Relaxed crystal structures

YIrAl (Pnma), relaxed in r2SCAN:
{"group": "Pnma", "cell": {"a": 6.878, "b": 4.214, "c": 7.9}, "sites": [["Y", "4c", 0.0312, 0.25, 0.1798], ["Ir", "4c", 0.2701, 0.25, 0.88], ["Al", "4c", 0.1386, 0.25, 0.5607]]}

ScIrAl (Pnma), no spin, relaxed in r2SCAN:
{"group": "Pnma", "cell": {"a": 6.421, "b": 4.161, "c": 7.642}, "sites": [["Sc", "4c", 0.0309, 0.25, 0.1746], ["Ir", "4c", 0.2589, 0.25, 0.8752], ["Al", "4c", 0.1428, 0.25, 0.5566]]}

YRhAl (Pnma), relaxed in r2SCAN:
{"group": "Pnma", "cell": {"a": 6.851, "b": 4.217, "c": 7.92}, "sites": [["Y", "4c", 0.035, 0.25, 0.1803], ["Rh", "4c", 0.2678, 0.25, 0.8802], ["Al", "4c", 0.1368, 0.25, 0.5601]]}
